Relaxed structures from a DFT study of AlMe2(OiPr) adsorbed on hydroxylated wurtzite ZnO(10-10), with 3.0 terminal OH, 3.0 bridging OH and 3.0 H2O per nm²

They can include metastable forms and reference structures, such as a clean host or a free molecule. Learned potentials proposed many of the starting structures, and made any amorphous part.

The free adsorbate (AlC5H13O), relaxed in r2SCAN+rVV10:
20
AlC5H13O
Al -0.543 -1.278 -0.17
C -0.048 -3.049 -0.794
H -0.853 -3.507 -1.377
H 0.139 -3.729 0.043
H 0.848 -3.037 -1.417
C -2.116 -0.948 0.935
H -2.626 -1.874 1.21
H -2.845 -0.32 0.415
H -1.867 -0.421 1.86
C 2.171 1.582 -0.196
C 0.712 1.357 -0.556
C -0.222 2.014 0.448
O 0.479 -0.028 -0.666
H 2.409 2.647 -0.177
H 2.82 1.091 -0.921
H 2.381 1.163 0.791
H 0.526 1.799 -1.545
H -1.266 1.854 0.176
H -0.057 1.595 1.445
H -0.042 3.09 0.497
